Relaxed crystal structures

Ba8As2Se5 (I4/mmm), relaxed in r2SCAN+rVV10:
{"group": "I4/mmm", "cell": {"a": 9.356, "c": 13.353}, "sites": [["Ba", "8h", 0.2583, 0.2583, 0], ["Ba", "4e", 0, 0, 0.2618], ["Ba", "4d", 0, 0.5, 0.25], ["As", "4c", 0, 0.5, 0], ["Se", "2b", 0, 0, 0.5], ["Se", "8f", 0.25, 0.25, 0.25]]}

Rb3Al2AsSe3 (Pnma), relaxed in r2SCAN+rVV10:
{"group": "Pnma", "cell": {"a": 7.687, "b": 11.683, "c": 12.447}, "sites": [["Rb", "4c", 0.9046, 0.25, 0.2697], ["Rb", "8d", 0.0708, 0.9291, 0.364], ["Al", "8d", 0.9289, 0.1279, 0.9697], ["As", "4c", 0.6969, 0.25, 0.0291], ["Se", "4c", 0.0855, 0.25, 0.8442], ["Se", "8d", 0.1397, 0.0569, 0.1056]]}

Cs3Ga2AsSe3 (Pnma), relaxed in r2SCAN+rVV10:
{"group": "Pnma", "cell": {"a": 7.905, "b": 11.99, "c": 12.985}, "sites": [["Cs", "4c", 0.9033, 0.25, 0.269], ["Cs", "8d", 0.081, 0.9336, 0.3624], ["Ga", "8d", 0.923, 0.1274, 0.9687], ["As", "4c", 0.699, 0.25, 0.0234], ["Se", "4c", 0.0733, 0.25, 0.8465], ["Se", "8d", 0.1335, 0.058, 0.1004]]}

Cs2RbAl2AsSe3 (Pnma), relaxed in r2SCAN+rVV10:
{"group": "Pnma", "cell": {"a": 7.886, "b": 11.699, "c": 12.801}, "sites": [["Rb", "4c", 0.9035, 0.25, 0.2704], ["Cs", "8d", 0.0772, 0.934, 0.3646], ["Al", "8d", 0.9254, 0.1272, 0.9718], ["As", "4c", 0.7015, 0.25, 0.0337], ["Se", "4c", 0.07, 0.25, 0.8474], ["Se", "8d", 0.1339, 0.0591, 0.1024]]}

Cs3AsSe3 (P213), relaxed in r2SCAN+rVV10:
{"group": "P2_13", "cell": {"a": 10.473}, "sites": [["Cs", "4a", 0.0631, 0.0631, 0.0631], ["Cs", "4a", 0.5644, 0.5644, 0.5644], ["Cs", "4a", 0.8208, 0.8208, 0.8208], ["As", "4a", 0.2745, 0.2745, 0.2745], ["Se", "12b", 0.0566, 0.2606, 0.3469]]}

Cs6GaAl3As2Se6 (P21), relaxed in r2SCAN+rVV10:
{"group": "P2_1", "cell": {"a": 7.96, "b": 11.85, "c": 13.008, "beta": 89.84}, "sites": [["Cs", "2a", 0.9044, 0.249, 0.2716], ["Cs", "2a", 0.4041, 0.25, 0.2286], ["Cs", "2a", 0.0739, 0.9334, 0.3644], ["Cs", "2a", 0.0736, 0.5667, 0.3617], ["Cs", "2a", 0.5756, 0.934, 0.1378], ["Cs", "2a", 0.5757, 0.5678, 0.1363], ["Ga", "2a", 0.9242, 0.1283, 0.9713], ["Al", "2a", 0.9301, 0.3728, 0.9682], ["Al", "2a", 0.4302, 0.1279, 0.5297], ["Al", "2a", 0.4299, 0.3718, 0.5291], ["As", "2a", 0.7033, 0.2523, 0.0255], ["As", "2a", 0.2063, 0.2496, 0.4737], ["Se", "2a", 0.0766, 0.2505, 0.8477], ["Se", "2a", 0.5784, 0.2502, 0.6497], ["Se", "2a", 0.1338, 0.0563, 0.1014], ["Se", "2a", 0.1323, 0.4412, 0.0989], ["Se", "2a", 0.6328, 0.0556, 0.3998], ["Se", "2a", 0.632, 0.4442, 0.3988]]}

Cs2NaAl2AsSe3 (Pnma), relaxed in r2SCAN+rVV10:
{"group": "Pnma", "cell": {"a": 7.61, "b": 11.69, "c": 12.415}, "sites": [["Na", "4c", 0.8797, 0.25, 0.2797], ["Cs", "8d", 0.0796, 0.9311, 0.3649], ["Al", "8d", 0.9168, 0.1262, 0.9829], ["As", "4c", 0.6975, 0.25, 0.0642], ["Se", "4c", 0.0485, 0.25, 0.8503], ["Se", "8d", 0.1447, 0.0567, 0.1046]]}

Cs2RbAl2AsSe3 (P212121), relaxed in r2SCAN+rVV10:
{"group": "P2_12_12_1", "cell": {"a": 7.887, "b": 11.881, "c": 12.836}, "sites": [["Cs", "4a", 0.9027, 0.2465, 0.5242], ["Cs", "4a", 0.0686, 0.9361, 0.6145], ["Rb", "4a", 0.0532, 0.5801, 0.6072], ["Al", "4a", 0.9369, 0.1322, 0.219], ["Al", "4a", 0.933, 0.3755, 0.2224], ["As", "4a", 0.7079, 0.2512, 0.2742], ["Se", "4a", 0.0935, 0.2574, 0.1024], ["Se", "4a", 0.1377, 0.0565, 0.3509], ["Se", "4a", 0.125, 0.4515, 0.3584]]}

Cs2RbAl2AsSe3 (Pmn21), relaxed in r2SCAN+rVV10:
{"group": "Pmn2_1", "cell": {"a": 4.077, "b": 18.473, "c": 8.083}, "sites": [["Rb", "2a", 0, 0.7499, 0], ["Cs", "2a", 0, 0.957, 0.2798], ["Cs", "2a", 0, 0.5452, 0.73], ["Al", "2a", 0, 0.18, 0.0863], ["Al", "2a", 0, 0.3141, 0.8893], ["As", "2a", 0, 0.1933, 0.7953], ["Se", "2a", 0, 0.3043, 0.189], ["Se", "2a", 0, 0.6114, 0.3069], ["Se", "2a", 0, 0.8831, 0.703]]}

Cs2RbAl2AsSe3 (P21/m), relaxed in r2SCAN+rVV10:
{"group": "P2_1/m", "cell": {"a": 7.882, "b": 11.749, "c": 12.795, "beta": 90.64}, "sites": [["Rb", "2e", 0.9095, 0.25, 0.273], ["Rb", "2e", 0.407, 0.25, 0.2281], ["Cs", "4f", 0.067, 0.9292, 0.3625], ["Cs", "4f", 0.5772, 0.9351, 0.1335], ["Al", "4f", 0.9257, 0.1276, 0.9735], ["Al", "4f", 0.4539, 0.1275, 0.5431], ["As", "2e", 0.7044, 0.25, 0.0371], ["As", "2e", 0.5793, 0.25, 0.6689], ["Se", "2e", 0.0737, 0.25, 0.8524], ["Se", "2e", 0.2254, 0.25, 0.4668], ["Se", "4f", 0.133, 0.0567, 0.105], ["Se", "4f", 0.6382, 0.0598, 0.4007]]}
